Relaxed crystal structures

TiV3N4 (Cmmm), relaxed in r2SCAN:
{"group": "Cmmm", "cell": {"a": 5.932, "b": 8.348, "c": 2.952}, "sites": [["V", "2a", 0, 0, 0], ["V", "4f", 0.25, 0.25, 0.5], ["Ti", "2b", 0.5, 0, 0], ["N", "4h", 0.2524, 0, 0.5], ["N", "4i", 0, 0.2504, 0]]}

TiV3N4 (Cmmm), no spin, relaxed in r2SCAN:
{"group": "Cmmm", "cell": {"a": 5.839, "b": 8.267, "c": 2.925}, "sites": [["V", "2a", 0, 0, 0], ["V", "4f", 0.25, 0.25, 0.5], ["Ti", "2b", 0.5, 0, 0], ["N", "4h", 0.2478, 0, 0.5], ["N", "4i", 0, 0.2485, 0]]}

TiV3N4 (P63/mmc), relaxed in r2SCAN:
{"group": "P6_3/mmc", "cell": {"a": 2.805, "c": 20.56}, "sites": [["Ti", "2a", 0, 0, 0], ["N", "4f", "1/3", "2/3", 0.0625], ["V", "4f", "2/3", "1/3", 0.1227], ["N", "4f", "1/3", "2/3", 0.1869], ["V", "2d", "2/3", "1/3", 0.25]]}

AlV3N4 (P63/mmc), relaxed in r2SCAN:
{"group": "P6_3/mmc", "cell": {"a": 2.763, "c": 20.305}, "sites": [["Al", "2a", 0, 0, 0], ["N", "4f", "1/3", "2/3", 0.0568], ["V", "4f", "2/3", "1/3", 0.1211], ["N", "4f", "1/3", "2/3", 0.1854], ["V", "2d", "2/3", "1/3", 0.25]]}

BeV3N4 (P63mc), relaxed in r2SCAN:
{"group": "P6_3mc", "cell": {"a": 2.751, "c": 20.195}, "sites": [["N", "2b", "1/3", "2/3", 0], ["V", "2a", 0, 0, 0.0544], ["N", "2b", "1/3", "2/3", 0.1232], ["V", "2a", 0, 0, 0.1865], ["N", "2b", "1/3", "2/3", 0.2514], ["V", "2a", 0, 0, 0.3166], ["N", "2b", "1/3", "2/3", 0.381], ["Be", "2b", "2/3", "1/3", 0.418]]}

MgV3N4 (P63/mmc), relaxed in r2SCAN:
{"group": "P6_3/mmc", "cell": {"a": 2.79, "c": 20.727}, "sites": [["Mg", "2a", 0, 0, 0], ["N", "4f", "1/3", "2/3", 0.0659], ["V", "4f", "2/3", "1/3", 0.1228], ["N", "4f", "1/3", "2/3", 0.1881], ["V", "2d", "2/3", "1/3", 0.25]]}

Ti3VN4 (Cmmm), relaxed in r2SCAN:
{"group": "Cmmm", "cell": {"a": 5.97, "b": 8.435, "c": 2.982}, "sites": [["Ti", "2a", 0, 0, 0], ["Ti", "4f", 0.25, 0.25, 0.5], ["V", "2b", 0.5, 0, 0], ["N", "4h", 0.2469, 0, 0.5], ["N", "4i", 0, 0.2493, 0]]}

V3BN4 (P63mc), relaxed in r2SCAN:
{"group": "P6_3mc", "cell": {"a": 2.709, "c": 20.076}, "sites": [["N", "2b", "1/3", "2/3", 0], ["V", "2a", 0, 0, 0.059], ["N", "2b", "1/3", "2/3", 0.1275], ["V", "2a", 0, 0, 0.1908], ["N", "2b", "1/3", "2/3", 0.259], ["V", "2a", 0, 0, 0.322], ["N", "2b", "1/3", "2/3", 0.3976], ["B", "2b", "2/3", "1/3", 0.4291]]}

LiCr3N4 (P63/mmc), relaxed in r2SCAN:
{"group": "P6_3/mmc", "cell": {"a": 2.675, "c": 20.607}, "sites": [["Li", "2a", 0, 0, 0], ["N", "4f", "1/3", "2/3", 0.0688], ["Cr", "4f", "2/3", "1/3", 0.1242], ["N", "4f", "1/3", "2/3", 0.1882], ["Cr", "2d", "2/3", "1/3", 0.25]]}

LiCr3N4 (P63/mmc), no spin, relaxed in r2SCAN:
{"group": "P6_3/mmc", "cell": {"a": 2.67, "c": 20.596}, "sites": [["Li", "2a", 0, 0, 0], ["N", "4f", "1/3", "2/3", 0.0688], ["Cr", "4f", "2/3", "1/3", 0.1242], ["N", "4f", "1/3", "2/3", 0.1887], ["Cr", "2d", "2/3", "1/3", 0.25]]}

BeV3N4 (P63mc), relaxed in r2SCAN:
{"group": "P6_3mc", "cell": {"a": 2.787, "c": 19.806}, "sites": [["N", "2b", "1/3", "2/3", 0], ["V", "2b", "2/3", "1/3", 0.0538], ["N", "2a", 0, 0, 0.1193], ["V", "2b", "1/3", "2/3", 0.1815], ["N", "2a", 0, 0, 0.2479], ["V", "2b", "1/3", "2/3", 0.3135], ["N", "2a", 0, 0, 0.3792], ["Be", "2b", "2/3", "1/3", 0.4165]]}

Ti3VN4 (P63/mmc), relaxed in r2SCAN:
{"group": "P6_3/mmc", "cell": {"a": 2.946, "c": 19.816}, "sites": [["Ti", "2a", 0, 0, 0], ["N", "4f", "1/3", "2/3", 0.0629], ["Ti", "4f", "2/3", "1/3", 0.1238], ["N", "4e", 0, 0, 0.1865], ["V", "2c", "1/3", "2/3", 0.25]]}

Ti3VN4 (P63/mmc), no spin, relaxed in r2SCAN:
{"group": "P6_3/mmc", "cell": {"a": 2.934, "c": 19.838}, "sites": [["Ti", "2a", 0, 0, 0], ["N", "4f", "1/3", "2/3", 0.0631], ["Ti", "4f", "2/3", "1/3", 0.1234], ["N", "4e", 0, 0, 0.1873], ["V", "2c", "1/3", "2/3", 0.25]]}

Ti3VN4 (I4/mmm), relaxed in r2SCAN:
{"group": "I4/mmm", "cell": {"a": 4.217, "c": 8.446}, "sites": [["V", "2a", 0, 0, 0], ["Ti", "2b", 0, 0, 0.5], ["Ti", "4d", 0, 0.5, 0.25], ["N", "4c", 0, 0.5, 0], ["N", "4e", 0, 0, 0.2498]]}

Ti3VN4 (R-3m), relaxed in r2SCAN:
{"group": "R-3m", "cell": {"a": 2.988, "c": 29.098}, "sites": [["V", "3a", 0, 0, 0], ["Ti", "3b", 0, 0, 0.5], ["Ti", "6c", 0, 0, 0.2509], ["N", "6c", 0, 0, 0.1243], ["N", "6c", 0, 0, 0.3751]]}
